Relaxed surfaces of K2Sr6Cd7Ge39 (R3)

Miller indices refer to the conventional cell with roughly a = 15.4 Å, c = 18.9 Å. A slab's termination, or an adsorbate's site, needn't be the most stable one. Unless it was free, the lattice is the bulk crystal's, which may come from another functional.

A (01-12) slab (14 Cd, 78 Ge, 4 K and 12 Sr atoms), relaxed in r2SCAN+rVV10 with the first 49 atoms held:
108
Lattice="10.8987 0 0 0 15.4336 0 0 0 30.7932" pbc="T T F"
Ge 9.793 2.439 12.039
Ge 4.038 5.375 12.041
Ge 1.359 2.361 12.103
Ge 6.583 5.201 12.119
Sr 5.898 1.508 12.244
Cd 8.968 0 12.553
Ge 3.468 7.717 12.624
Ge 2.069 15.415 12.584
Ge 7.444 7.484 12.657
Ge 0.157 13.886 12.928
Ge 5.536 9.001 13.097
Sr 2.869 12.041 13.433
Ge 2.69 3.924 13.555
Cd 8.304 3.864 13.602
Sr 8.126 12.352 13.813
Ge 0.051 9.131 14.191
Ge 5.396 14.073 14.196
Ge 3.449 0.07 14.643
Ge 2.06 7.717 14.624
Ge 8.928 7.672 14.622
Ge 7.421 0 14.749
Cd 4.22 2.52 15.132
Ge 1.369 5.372 15.12
Ge 9.777 5.384 15.129
Ge 6.854 2.39 15.222
Sr 10.262 1.573 15.317
Ge 5.499 9.526 15.533
Cd 0.065 13.449 15.476
Sr 5.96 5.575 15.61
Cd 5.375 12.098 15.945
Ge 0.06 10.884 15.962
Ge 3.372 8.648 16.53
Ge 7.634 8.642 16.522
Ge 8.78 14.404 16.579
Ge 2.064 14.738 16.612
Ge 8.951 4.879 17.431
Ge 2.04 10.594 17.447
Ge 8.978 10.574 17.45
Ge 3.298 12.718 17.413
K 5.508 0 17.465
Ge 7.556 2.831 17.536
Ge 2.103 4.885 17.491
K 0.053 7.717 17.473
Ge 7.457 12.533 17.466
Ge 3.628 2.948 17.645
Ge 7.63 6.825 18.192
Ge 3.363 6.882 18.288
Cd 8.944 0.816 18.459
Ge 2.249 1.058 18.457
Ge 5.493 1.542 7.883
Ge 0.109 2.597 7.988
Cd 10.778 5.169 7.987
Sr 5.498 13.55 8.479
Cd 5.405 4.069 8.649
Ge 8.978 6.815 8.867
Ge 1.735 6.947 8.904
Ge 7.472 0.932 9.187
Ge 7.01 10.609 9.292
Ge 3.671 1.1 9.401
K 5.371 7.69 9.359
Ge 2.094 12.563 9.449
K 10.842 15.085 9.408
Ge 9.114 2.829 9.68
Ge 1.944 2.878 9.717
Ge 3.145 5.073 9.734
Ge 7.673 4.949 9.797
Ge 3.285 10.64 10.332
Cd 8.636 8.788 10.593
Ge 7.675 14.423 10.55
Ge 8.529 12.036 10.666
Ge 3.288 14.496 10.653
Ge 2.012 8.565 10.804
Ge 0.136 12.132 11.136
Ge 5.501 10.813 11.356
Sr 10.755 5.687 11.678
Cd 5.504 13.465 11.701
Ge 10.891 9.694 11.755
Ge 0.075 4.538 18.93
Sr 0.331 13.488 18.957
Ge 5.594 3.17 19.116
Sr 5.581 9.222 19.211
Ge 0.162 2.009 19.424
Cd 5.505 5.791 19.478
Ge 1.472 10.027 19.748
Ge 4.105 13.051 19.721
Ge 9.897 10.462 19.794
Ge 6.573 12.887 19.791
Ge 1.972 7.596 20.304
Ge 7.151 15.246 20.328
Ge 3.534 15.411 20.342
Cd 8.892 7.725 20.406
Sr 8.349 3.908 20.814
Sr 2.697 3.677 20.876
Ge 0.147 6.014 20.987
Ge 5.465 1.511 21.062
Ge 2.983 11.356 21.24
Ge 9.202 14.885 21.434
Cd 7.459 11.121 21.589
Ge 9.792 12.45 21.643
Ge 1.629 14.972 21.847
Ge 10.834 1.312 21.886
Ge 4.32 6.284 21.97
Ge 6.731 6.512 22.115
Ge 2.853 8.117 22.625
Sr 10.766 9.468 22.642
Cd 5 9.703 22.555
Ge 1.266 12.676 22.625
Ge 7.53 8.726 22.813

A (11-23) slab (21 Cd, 117 Ge, 6 K and 18 Sr atoms), relaxed in r2SCAN+rVV10 with the first 68 atoms held:
162
Lattice="10.8987 0 0 0.029 24.3962 0 0 0 30.1001" pbc="T T F"
Cd 4.278 8.926 12.067
Ge 6.912 8.831 12.194
Sr 2.927 2.779 12.321
Sr 10.822 20.327 12.346
Ge 5.454 4.948 12.403
Ge 3.507 6.446 12.375
Ge 7.479 6.414 12.499
Sr 10.32 8.086 12.541
Sr 8.184 3.194 12.582
K 0.111 14.596 12.649
Ge 3.555 22.817 12.916
Ge 7.531 22.606 13.022
Ge 5.624 24.184 12.96
Ge 4.125 20.41 13.102
Ge 6.67 20.27 13.231
Ge 9.009 11.89 13.504
Ge 2.161 11.914 13.56
Ge 7.688 13.977 13.612
Ge 3.421 14.061 13.686
Cd 0.123 4.759 13.815
Ge 0.109 0.257 13.958
Ge 9.88 17.624 14.027
Ge 1.446 17.57 14.112
Ge 7.614 9.979 14.25
Ge 3.686 10.125 14.317
Ge 2.122 6.341 14.486
Sr 5.985 16.805 14.514
Ge 8.838 6.014 14.56
Cd 5.433 3.625 14.686
Ge 2.147 23.448 14.814
Ge 9.015 23.405 14.827
Ge 0.137 11.921 15.018
Cd 5.579 13.395 14.993
Ge 2.777 19.511 14.996
Ge 5.557 1.055 15.106
Ge 0.118 2.479 15.085
K 5.566 7.271 15.076
Cd 8.391 19.469 15.061
Ge 2.156 15.463 15.319
Cd 9.055 15.471 15.283
Ge 5.685 10.841 15.635
Ge 2.307 8.588 15.684
Cd 9.002 8.358 15.761
Ge 3.356 4.677 15.883
Ge 7.515 4.518 15.992
Ge 1.456 21.379 16.025
Ge 9.864 21.394 16.03
Ge 0.244 14.121 16.128
Ge 3.43 0.536 16.33
Ge 7.692 0.528 16.324
Ge 0.215 9.778 16.33
Sr 6.047 21.726 16.426
Ge 2.098 2.672 16.585
Ge 9.036 2.654 16.595
Cd 4.307 18.676 16.936
Ge 6.941 18.581 17.063
Sr 10.822 5.682 17.215
Sr 2.956 12.53 17.189
Ge 3.536 16.197 17.244
Ge 5.483 14.699 17.271
Ge 7.508 16.164 17.367
Sr 10.349 17.837 17.41
Sr 8.213 12.945 17.451
K 0.14 24.346 17.518
Ge 3.555 8.171 17.785
Ge 5.624 9.538 17.829
Ge 7.531 7.961 17.89
Ge 4.125 5.765 17.971
K 0.218 4.884 7.474
Ge 3.89 10.521 7.877
Ge 5.533 14.719 7.877
Ge 7.657 4.527 8.097
Ge 3.933 12.902 8.463
Ge 7.092 12.95 8.626
Ge 3.482 4.612 8.664
Ge 6.275 10.718 8.701
Ge 0.18 14.824 8.766
Ge 9.828 7.879 8.937
Ge 2.476 2.452 9.077
Cd 0.036 19.264 9.051
Ge 8.811 2.688 9.2
Ge 3.672 0.408 9.519
Ge 8.873 20.763 9.47
Sr 5.719 7.304 9.596
Ge 1.987 21.057 9.577
Ge 1.15 7.897 9.728
K 5.613 21.976 9.794
Cd 5.759 3.836 9.934
Ge 9.131 13.603 9.925
Ge 2.127 13.665 9.987
Ge 7.716 0.769 10.102
Ge 0.231 2.262 10.143
Cd 8.313 9.703 10.071
Ge 2.763 9.755 10.059
Cd 8.88 5.682 10.248
Ge 0.174 16.927 10.157
Ge 5.609 15.565 10.278
Cd 5.463 18.177 10.281
Ge 2.11 5.736 10.447
Cd 8.984 22.975 10.794
Ge 2.244 23.218 10.848
Ge 5.503 1.272 10.974
Ge 3.243 19.459 10.989
Ge 7.736 19.32 11.09
Ge 9.851 11.547 11.17
Ge 1.444 11.585 11.171
Ge 0.169 4.45 11.254
Ge 0.121 0.082 11.426
Ge 7.774 15.107 11.434
Ge 3.452 15.169 11.479
Ge 2.126 17.319 11.677
Ge 9.087 17.263 11.667
Sr 5.654 12.099 11.781
Ge 6.654 5.627 18.079
Ge 9.029 21.651 18.338
Ge 2.164 21.763 18.371
Ge 7.756 23.78 18.519
Sr 5.84 2.264 18.569
Cd 0.146 14.594 18.611
Ge 3.377 23.892 18.57
Ge 0.097 9.934 18.813
Ge 9.819 3.022 18.904
Ge 1.458 2.879 19.011
Ge 7.539 19.797 19.138
Ge 3.719 20.004 19.058
Ge 2.216 16.105 19.382
Ge 8.822 15.85 19.526
Ge 2.161 8.862 19.688
Ge 8.973 8.764 19.765
Ge 0.073 12.178 19.775
Cd 5.34 13.558 19.755
Ge 5.589 10.889 19.929
Ge 1.938 18.497 19.929
Ge 0.159 21.792 19.908
Cd 5.542 23.247 19.852
Ge 2.885 4.793 19.965
Cd 7.95 4.679 20.134
K 5.51 17.085 20.193
Ge 2.106 0.788 20.291
Cd 9.163 0.832 20.27
Ge 1.253 6.652 20.259
Ge 9.827 6.614 20.613
Sr 5.528 7.664 20.582
Cd 9.194 18.274 20.585
Ge 5.626 20.583 20.609
Ge 2.35 12.379 20.75
Ge 8.72 12.192 20.833
Ge 7.616 14.305 21.034
Ge 3.245 14.616 21.225
Ge 3.502 10.268 21.273
Ge 7.57 10.106 21.384
Ge 0.361 19.694 21.361
Sr 8.222 22.283 21.497
Ge 0.307 23.842 21.469
Sr 10.584 3.722 21.741
Cd 4.778 4.009 21.725
Sr 10.894 14.76 21.729
Sr 2.934 21.963 21.667
Ge 6.824 1.187 21.812
Ge 3.946 1.439 21.902
Ge 7.254 3.545 22.451
Ge 5.338 23.914 22.671

A (3-1-21) slab (21 Cd, 117 Ge, 6 K and 18 Sr atoms), relaxed in r2SCAN+rVV10 with the first 65 atoms held:
162
Lattice="10.8987 0 0 0.087 24.3442 0 0 0 30.0854" pbc="T T F"
Ge 6.883 10.743 12.007
Ge 3.657 13.218 12.245
Ge 7.585 13.077 12.322
K 0.053 4.82 12.547
Ge 5.656 14.702 12.463
Ge 3.356 20.948 12.664
Sr 10.822 22.616 12.659
Sr 10.291 10.574 12.811
Cd 5.433 19.359 12.787
Ge 7.515 20.939 12.856
Ge 4.125 23.271 13.046
Ge 6.67 23.29 13.236
Cd 8.997 7.454 13.427
Ge 2.098 7.477 13.455
Ge 7.63 5.22 13.62
Ge 3.363 5.329 13.597
Ge 0.186 14.62 13.731
Ge 0.118 18.99 13.943
Ge 1.369 1.846 14.025
Ge 9.777 1.858 14.016
Sr 5.96 2.375 13.988
Ge 3.478 9.458 14.023
Ge 7.45 9.537 14.123
Ge 2.278 13.389 14.295
Cd 8.973 13.313 14.525
Ge 2.098 20.306 14.69
Ge 9.036 20.303 14.709
Ge 5.595 15.676 14.821
Cd 5.521 5.976 14.914
Ge 2.777 24.246 14.902
Ge 0.186 7.319 15.014
K 5.537 12.113 14.984
Ge 0.109 16.755 15.045
Cd 8.391 24.273 14.974
Ge 5.557 18.153 15.095
Ge 2.103 3.94 15.239
Ge 8.951 3.881 15.225
Ge 5.425 8.58 15.238
Ge 2.093 11.083 15.374
Ge 8.809 10.946 15.679
Ge 9.88 22.339 15.83
Ge 3.526 14.82 15.889
Ge 1.446 22.374 15.925
Ge 0.078 5.111 16.108
Ge 7.502 14.778 16.121
Cd 0.094 9.597 16.236
Ge 3.43 18.821 16.244
Ge 7.692 18.811 16.248
Ge 2.118 16.717 16.523
Ge 8.986 16.701 16.565
Cd 4.22 0.953 16.734
Sr 8.155 7.672 16.749
Sr 5.985 22.237 16.778
Ge 6.854 0.997 16.886
Sr 2.898 7.213 16.924
Ge 3.628 3.473 17.124
Ge 7.556 3.331 17.201
Ge 5.627 4.957 17.342
K 0.111 19.419 17.426
Ge 3.327 11.203 17.543
Sr 10.793 12.871 17.538
Sr 10.262 0.828 17.69
Cd 5.404 9.614 17.666
Ge 7.486 11.194 17.736
Ge 4.096 13.525 17.926
Ge 2.958 6.205 7.505
Ge 7.732 6.439 7.72
Sr 10.883 7.458 7.944
Cd 5.393 5.26 7.978
Ge 7.654 14.383 8.337
Sr 10.711 19.661 8.388
Ge 4.107 8.141 8.517
Ge 6.46 8.418 8.54
Ge 3.396 14.991 8.639
Cd 8.647 16.721 8.614
Ge 3.472 19.292 8.777
Ge 10.908 4.331 8.869
Ge 2.249 17.082 8.931
Ge 7.442 19.183 9.026
Ge 0.134 24.319 8.985
Ge 9.854 11.602 9.326
Sr 5.675 12.151 9.326
Cd 8.992 22.894 9.66
Ge 2.012 5.624 9.76
Ge 8.952 5.661 9.808
Cd 5.773 15.75 9.766
Cd 8.238 9.69 9.939
K 5.428 21.918 9.867
Ge 1.932 23.098 9.872
Ge 2.752 9.572 10.032
Ge 1.207 11.498 9.979
Ge 0.054 2.194 10.143
Ge 0.083 17.04 10.08
Ge 5.392 18.42 10.233
Ge 5.502 3.736 10.27
Ge 8.95 13.666 10.337
Ge 2.121 13.755 10.364
Ge 5.475 1.365 10.505
Ge 2.161 20.709 10.495
Ge 8.698 20.526 10.715
Ge 9.778 7.77 10.937
Ge 1.371 7.728 11.036
Ge 3.394 0.247 11.085
Ge 7.427 0.158 11.199
Ge 0.063 14.876 11.231
Ge 7.675 4.189 11.399
Ge 3.328 4.261 11.372
Cd 0.086 19.293 11.442
Ge 8.97 2.053 11.666
Ge 2.028 2.163 11.655
Sr 5.82 7.577 11.782
Cd 4.233 10.677 11.893
Sr 3.095 16.678 12.002
Sr 8.014 17.274 11.986
Ge 6.684 13.619 18.158
Ge 2.133 22.111 18.32
Cd 9.119 22.075 18.299
Ge 3.314 19.931 18.424
Sr 6.014 16.913 18.458
Ge 7.765 19.799 18.505
Ge 0.112 4.838 18.62
Ge 0.061 9.308 18.791
Ge 9.797 16.332 18.909
Ge 1.398 16.429 18.909
Ge 3.695 23.923 18.986
Ge 7.507 24.137 19.102
Ge 2.32 3.816 19.193
Ge 1.923 1.361 19.276
Cd 9.026 3.297 19.517
Ge 2.082 10.513 19.558
Ge 5.445 5.93 19.674
Ge 8.989 10.568 19.673
Cd 5.559 20.377 19.7
Ge 0.144 7.067 19.806
Ge 2.766 14.511 19.867
Ge 5.544 8.404 19.97
Ge 0.291 21.844 19.981
Ge 9.093 18.421 20.115
Ge 2.003 18.568 20.086
K 5.45 2.359 20.195
Cd 8.206 14.601 20.217
Ge 7.63 5.24 20.449
Sr 5.525 11.668 20.404
Ge 5.569 23.101 20.365
Ge 1.28 12.627 20.496
Ge 9.851 12.646 20.714
Ge 2.406 7.094 20.81
Ge 8.746 7.243 20.753
Ge 8.654 1.066 20.85
Cd 0.243 24.32 20.889
Ge 3.549 4.988 21.037
Ge 4.269 18.135 21.059
Ge 3.485 9.205 21.233
Ge 7.541 9.273 21.341
Ge 0.113 19.699 21.273
Sr 8.206 21.689 21.364
Cd 4.615 15.436 21.494
Sr 3.082 21.436 21.505
Ge 7.233 17.787 21.718
K 0.102 9.636 22.386
Ge 7.044 15.502 22.374
Ge 5.666 19.624 22.4

A (21-31) slab (21 Cd, 117 Ge, 6 K and 18 Sr atoms), relaxed in r2SCAN+rVV10 with the first 64 atoms held:
162
Lattice="10.8987 0 0 -0.087 24.3442 0 0 0 29.8974" pbc="T T F"
Ge 8.835 1.779 12.257
Ge 3.391 24.135 12.326
Ge 7.363 24.012 12.359
Ge 1.093 8.191 12.674
Ge 9.501 8.186 12.659
Ge 1.919 10.534 12.925
Ge 8.766 10.589 12.949
Sr 4.91 8.586 13.008
Ge 10.791 12.047 12.958
Sr 4.913 21.281 12.963
K 5.391 2.367 13.187
Ge 10.781 16.982 13.275
Ge 1.863 18.492 13.452
Ge 8.8 18.483 13.47
Sr 7.971 14.218 13.571
Ge 9.453 20.877 13.727
Ge 1.019 20.792 13.781
Ge 3.426 5.18 13.882
Sr 2.714 14.479 13.986
Sr 0.55 24.175 13.999
Ge 7.401 5.075 14.092
Cd 1.955 3.051 14.276
Cd 5.348 12.02 14.433
Cd 5.466 16.582 14.421
Ge 8.65 2.973 14.505
Ge 1.941 6.984 14.684
Ge 8.81 6.971 14.726
Ge 3.958 23.826 14.743
Cd 6.592 23.699 14.838
Ge 3.24 10.638 15.012
Ge 7.507 10.712 15.096
Ge 10.684 13.154 15.16
Ge 3.383 17.886 15.316
Ge 5.333 5.116 15.46
Ge 7.542 17.777 15.475
K 10.816 9.674 15.629
Cd 10.775 15.709 15.553
Cd 2.508 21.823 15.628
Ge 10.742 3.617 15.697
Ge 5.444 14.296 15.74
Ge 8.122 21.759 15.669
Ge 3.342 1.537 15.894
Ge 10.819 6.113 15.931
Ge 7.271 1.604 16.041
Ge 3.236 8.479 16.205
Ge 7.498 8.485 16.214
Ge 4.229 19.993 16.425
Cd 1.873 12.307 16.509
Ge 8.772 12.342 16.501
Sr 0.076 19.107 16.481
Ge 6.774 19.863 16.566
Ge 5.371 7.26 16.731
Ge 5.272 2.92 16.759
Ge 2.06 16.452 16.809
Ge 8.777 16.378 17.137
Ge 7.392 14.267 17.238
Ge 3.42 14.39 17.206
Ge 9.443 22.784 17.538
Ge 1.035 22.789 17.553
Ge 1.948 0.788 17.804
Ge 8.795 0.843 17.828
Ge 10.82 2.301 17.838
Sr 4.942 11.536 17.842
Sr 4.852 23.185 17.887
Ge 9.146 17.668 7.481
Ge 10.654 22.139 7.826
K 5.309 12.178 8.129
Ge 0.623 18.057 8.086
Ge 1.493 20.289 8.127
Ge 9.294 20.074 8.225
Ge 0.878 2.759 8.531
Ge 8.798 5.423 8.495
Ge 9.282 2.957 8.565
Ge 3.467 15.122 8.615
Sr 5.656 17.443 8.667
Ge 1.856 5.027 8.755
Sr 5.292 6.217 8.907
Ge 7.311 14.722 9.034
Sr 8.099 24.29 9.05
Ge 10.755 6.784 9.073
Sr 2.481 24.224 9.158
Ge 4.088 9.139 9.435
Ge 8.705 12.692 9.522
Cd 5.438 21.57 9.536
Cd 5.384 2.141 9.716
Cd 2.112 13.168 9.718
Ge 8.707 16.635 9.818
Ge 1.864 16.654 9.775
Ge 3.169 20.367 9.953
Cd 6.619 9.158 10.141
Sr 10.809 10.117 10.132
Ge 7.708 20.406 10.134
Ge 10.665 22.94 10.268
Ge 3.325 3.69 10.351
Cd 2.427 7.355 10.518
Ge 5.187 14.772 10.51
Ge 7.676 3.216 10.581
Ge 8.412 7.206 10.573
Cd 10.874 1.209 10.685
Ge 5.398 23.974 10.745
Ge 3.304 11.039 10.828
Ge 10.661 13.446 10.915
K 10.797 19.387 11.02
Ge 10.736 15.902 11.073
Ge 7.262 11.498 11.174
Ge 3.168 18.206 11.255
Ge 7.439 18.201 11.362
Sr 10.741 4.498 11.499
Cd 1.861 22.028 11.602
Ge 8.768 22.108 11.637
Ge 7.009 5.378 11.683
Ge 4.373 5.582 11.681
Ge 5.078 12.589 11.848
Ge 2.206 1.988 11.87
Ge 5.269 16.939 11.86
K 5.364 17.042 17.846
Sr 8.14 4.633 17.906
Ge -0.002 7.181 18.198
Ge 8.911 8.651 18.275
Ge 1.96 8.777 18.387
Ge 9.49 11.1 18.593
Sr 0.158 14.337 18.647
Ge 1.073 11.088 18.746
Sr 2.588 5.333 18.75
Ge 3.358 19.741 18.764
Ge 7.233 19.729 18.979
Cd 2.029 17.506 19.212
Cd 5.555 6.734 19.342
Ge 8.322 17.527 19.338
Cd 5.233 2.507 19.424
Ge 1.87 21.56 19.52
Ge 4.334 14.195 19.623
Ge 8.611 21.653 19.583
Ge 7.365 0.965 19.833
Cd 7.008 13.769 19.863
Ge 3.15 0.965 19.965
Ge 10.666 3.452 19.983
Ge 10.575 18.085 20.115
Ge 10.664 20.41 20.079
Ge 7.612 8.039 20.251
Ge 3.518 8.16 20.275
Ge 5.225 19.74 20.387
Cd 2.747 12.209 20.492
Ge 6.777 10.337 20.597
Cd 10.693 5.994 20.721
Ge 3.881 16.353 20.655
Ge 8.455 2.94 20.84
Ge 8.642 11.964 20.802
Ge 4.967 4.622 20.931
Ge 6.836 16.222 20.938
Ge 5.338 22.109 20.925
K 10.663 24.227 20.89
Ge 4.467 10.301 21.026
Ge 3.17 23.097 20.974
Ge 7.475 23.209 21.231
Sr 10.5 9.381 21.293
Cd 1.946 2.836 21.424
Ge 7.316 5.05 21.356
Ge 1.931 7.259 21.955
Ge 5.328 17.777 22.063
Ge 2.922 5.122 22.226
Ge 8.65 6.906 22.251

A (12-32) slab (21 Cd, 117 Ge, 6 K and 18 Sr atoms), relaxed in r2SCAN+rVV10 with the first 57 atoms held:
162
Lattice="15.3926 0 0 -0.0411 18.8939 0 0 0 28.672" pbc="T T F"
Ge 9.988 0.439 11.989
Ge 10.773 11.242 12.231
Sr 13.477 1.112 12.293
Ge 4.364 2.072 12.298
Cd 1.791 1.588 12.511
Ge 14.387 5.117 12.637
Ge 15.299 7.476 12.606
Cd 13.321 10.943 12.566
Cd 0.903 14.403 12.61
Ge -0.025 16.848 12.578
Sr 1.445 10.905 12.854
Cd 10.39 13.71 13.043
Ge 10.481 4.292 13.084
Ge 4.803 4.365 13.066
Ge 4.762 13.701 13.107
Ge 9.025 9.881 13.316
Ge 2.256 7.436 13.443
Ge 13.051 16.887 13.399
Cd 6.113 0.475 13.461
Ge 8.613 5.873 13.487
Ge 6.658 15.243 13.611
Ge 0.752 3.684 13.669
Ge 5.273 11.344 13.735
Ge 14.415 12.986 13.802
Ge 1.554 18.275 13.939
Ge 9.901 2.049 13.967
Ge 13.806 8.853 14.051
Ge 2.739 5.084 14.238
Ge 12.476 5.109 14.24
Ge 12.58 14.607 14.313
Ge 2.792 14.399 14.422
Ge 6.768 4.543 14.645
Ge 9.595 7.838 14.666
Ge 7.571 11.412 14.708
Ge 8.327 13.766 14.667
Sr 10.069 16.712 14.679
Ge 7.573 2.183 14.804
Ge 5.66 17.196 14.842
Ge 12.036 7.422 15.064
Ge 3.224 16.739 15.107
Ge 2.183 8.922 15.411
Sr 3.592 1.868 15.532
Sr 5.462 7.951 15.538
Sr 11.647 11.681 15.511
Cd 12.951 18.513 15.475
Ge 0.111 0.316 15.719
Ge 15.343 2.777 15.847
Cd 3.741 10.948 15.811
Ge 11.409 1.645 15.91
K 15.317 6.273 15.888
Ge 15.287 9.745 15.853
K 15.289 15.717 15.884
Ge 15.297 12.223 15.965
Ge 12.969 3.593 16.159
Ge 2.251 13.03 16.441
Ge 3.077 4.939 16.683
Sr 5.739 13.702 16.744
Ge 12.202 8.259 7.51
Ge 2.978 17.492 7.544
Ge 7.652 4.848 7.71
Ge 6.619 11.224 7.957
Cd 9.725 7.924 8.091
Cd 8.203 2.326 8.214
Cd 5.402 17.027 8.19
Cd 2.805 0.952 8.626
Ge 7.726 13.35 8.559
Sr 5.804 7.91 8.668
Ge 10.12 13.785 8.849
Ge 12.471 10.157 8.881
Sr 9.503 17.672 8.88
Cd 13.745 6.822 9.009
Ge 6.648 0.316 9.15
Ge 5.615 4.436 9.109
Ge 12.473 0.806 9.246
Ge 14.197 2.519 9.193
Ge 8.427 9.955 9.174
Ge 0.924 12.065 9.155
Ge 1.733 16.394 9.185
Ge 13.041 17.366 9.157
Ge 2.4 8.062 9.415
Ge 2.667 10.49 9.37
Ge 9.271 5.714 9.493
Ge 6.22 15.002 9.59
Ge 10.438 11.371 9.748
Ge 4.992 2.112 9.765
Ge 4.882 11.426 9.77
Ge 10.354 1.857 9.937
Ge 0.659 1.295 10.155
Ge 14.516 10.683 10.232
Ge 1.895 14.13 10.233
Ge 15.314 17.771 10.211
Ge 0.069 8.345 10.274
Ge 13.419 4.566 10.357
Sr 2.503 4.137 10.463
Ge 10.948 4.178 10.637
Ge 4.351 13.709 10.598
Ge 9.855 15.201 10.926
Sr 13.108 14.21 10.995
Cd 5.277 6.012 11.208
Ge 7.805 6.635 11.3
Sr 11.054 7.977 11.38
Ge 7.672 9.092 11.395
Ge 7.565 16.048 11.387
Cd 11.499 17.239 11.384
Ge 7.528 18.544 11.405
K 7.65 3.129 11.541
Sr 4.068 17.668 11.512
Ge 3.729 8.057 11.562
K 7.635 12.512 11.575
Ge 5.329 9.945 11.73
Ge 12.081 14.692 16.741
Cd 9.474 14.136 16.904
Cd 5.677 4.6 17.001
Cd 8.47 8.002 17.048
Ge 7.541 10.511 17.03
Ge 7.6 1.163 17.068
Sr 9.188 4.296 17.101
Ge 6.666 17.715 17.076
Ge 12.434 7.261 17.545
Ge 2.747 16.923 17.511
Cd 2.681 7.416 17.589
Ge 12.477 17.004 17.643
Ge 1.352 3.543 17.829
Ge 9.947 1.038 17.925
Ge 5.259 10.47 18.001
Cd 13.815 13.107 17.987
Ge 8.548 16.361 17.996
Ge 0.964 18.6 17.982
Ge 14.315 8.832 18.08
Ge 13.073 4.967 18.246
Ge 6.559 6.7 18.38
Ge 9.092 11.962 18.389
Ge 2.088 14.683 18.361
Ge 4.19 1.146 18.515
Ge 6.246 2.564 18.61
Ge 10.892 10.288 18.628
Sr 13.188 1.3 18.719
Sr 2.084 10.529 18.66
Ge 4.762 17.642 18.656
Ge 10.415 7.883 18.765
Ge 13.13 10.831 18.947
Ge 0.01 5.343 18.957
Ge 10.461 17.722 19.022
Ge 4.791 8.309 19.196
Ge 15.132 15.02 19.167
Ge 14.499 17.326 19.209
Ge 0.687 7.616 19.441
Ge 1.867 1.645 19.461
Sr 3.974 5.132 19.65
Sr 11.026 14.543 19.688
Ge 7.466 14.974 19.739
Cd 5.806 12.284 19.93
Ge 5.184 15.613 20.038
Ge 10.203 2.291 20.073
Ge 8.18 5.791 20.064
Ge 3.581 13.789 20.142
Ge 7.993 3.388 20.184
Cd 11.22 4.756 20.165
K 7.832 9.367 20.567
K 7.495 18.732 20.567
Ge 8.315 12.82 20.665
Ge 10.139 6.95 21.088
